KCd2AlS4 (I-42m)

KCd2AlS4 was derived from AgCd2AlS4 (I-42m; itself a constructed crystal) by replacing Ag by K.

Method
r2SCAN: meta-GGA DFT (our DFT code), gave the structure
HSE06: hybrid DFT (VASP), relaxed for itself
PBEsol: plane-wave DFT (our DFT code), relaxed for itself

Computing times, on virtual CPUs of a shared AMD EPYC server
Method | k-points | One run
r2SCAN (our DFT code) | 6×6×6 | 55 s on 1 CPU
PBEsol (our DFT code) | 6×6×6 | 35 s on 1 CPU
r2SCAN+rVV10+SOC (our DFT code) | 6×6×6 | 58 s on 2 CPUs
DD-RSH-CAM (our DFT code) | 3×3×3 | 67 s on 1 CPU
HSE06 (VASP) | 3×3×3 | not given
One run is the wall time to compute the 8-atom cell from scratch, at fixed geometry with those k-points, plus any analysis of its bands, orbitals and charges, which differs between methods. One run of DD-RSH-CAM (our DFT code) leaves out the run for its permittivity. Semilocal runs correct the energies, forces and stresses of HSE06 (VASP) for a coarse k-mesh, and a single run's time leaves them out.

The cell's proportions changed by 38% as it relaxed. The formation energy's elemental references include the S8 molecule. The HSE06 k-mesh is coarse, which can put its gap about 0.05 eV off.

Properties
Band gap (eV): r2SCAN gives 1.88, HSE06 gives 2.53, PBEsol gives 1.39
Formation energy (eV/atom): r2SCAN gives −1.122, HSE06 gives −1.019, PBEsol gives −0.918
Volume per atom (Å³): r2SCAN gives 24.48, HSE06 gives 25.14, PBEsol gives 24.09
Mean static permittivity: r2SCAN gives 9.2, PBEsol gives 9.8
Bulk modulus (GPa): PBEsol gives 40

In r2SCAN the gap is direct; the valence edge is mainly S p; the conduction edge is mainly Cd s and S s.

Stability
At 0 K, r2SCAN finds no imaginary vibration at the zone centre, though the machine-learned potential PET-OMat-S+D3(BJ) finds a vibration that is very soft or unstable.

Structure
The crystal is tetragonal (I-42m). Its primitive cell in POSCAR format:
KCd2AlS4
1.0
-3.2959 3.2959 4.5061
3.2959 -3.2959 4.5061
3.2959 3.2959 -4.5061
Al S K Cd
1 4 1 2
Direct
0.5 0.5 0
0.1623 0.5651 0
0.4349 0.4349 0.5972
0.5651 0.1623 0
0.8377 0.8377 0.4028
0 0 0
0.25 0.75 0.5
0.75 0.25 0.5